Relaxed structures: Pm-3m YZn(110) on F-43m BeS(110)

1 cell of YZn(110) on 1 of BeS(110), with [001] along [1-10]; the film is strained by −3.2% and −3.2% in the plane and +2.3% along its normal. The learned potential PET-MAD placed the film on the substrate, for up to three pairs of terminations. DFT then relaxed up to 6 Å on each side of the interface, with the rest of the substrate held and the rest of the film rigid, and the same atoms of each slab alone.

The interface (11 Be, 11 S, 5 Y and 5 Zn atoms), relaxed in r2SCAN+rVV10:
32
Lattice="3.4399 0 0 0 4.8647 0 0 0 43.2" pbc="T T F"
S 1.717 3.59 6.822
Be 3.438 4.526 7.313
S 0.002 1.22 8.63
Be 1.722 2.434 8.572
S 1.72 3.641 10.328
Be 0.001 4.861 10.358
S 0 1.216 12.052
Be 1.72 2.432 12.052
Be 0 0 13.771
S 1.72 3.648 13.771
S 0 1.216 15.491
Be 1.72 2.432 15.491
Be 0 0 17.211
S 1.72 3.648 17.211
S 0 1.216 18.931
Be 1.72 2.432 18.931
S 1.719 3.651 20.635
Be 3.439 4.862 20.653
Be 1.719 2.417 22.325
S 3.439 1.223 22.384
S 1.718 3.633 24.028
Be 3.438 0.104 24.158
Y 3.438 2.667 26.062
Zn 1.719 0.356 26.22
Zn 1.718 2.683 28.624
Y 3.439 0.263 28.666
Zn 1.719 0.273 31.159
Y 3.439 2.705 31.159
Y 3.438 0.27 33.678
Zn 1.721 2.704 33.824
Zn 1.717 0.267 36.139
Y 3.438 2.701 36.33

The strained slab of Pm-3m YZn(110) alone (5 Y and 5 Zn atoms), relaxed in r2SCAN+rVV10:
10
Lattice="3.4399 0 0 0 4.8647 0 0 0 24" pbc="T T F"
Y 3.438 2.651 6.831
Zn 1.717 0.217 7.02
Zn 1.721 2.655 9.338
Y 3.438 0.221 9.482
Zn 1.719 0.223 11.998
Y 3.439 2.655 11.998
Y 3.438 0.22 14.517
Zn 1.721 2.655 14.663
Zn 1.717 0.218 16.978
Y 3.438 2.651 17.169
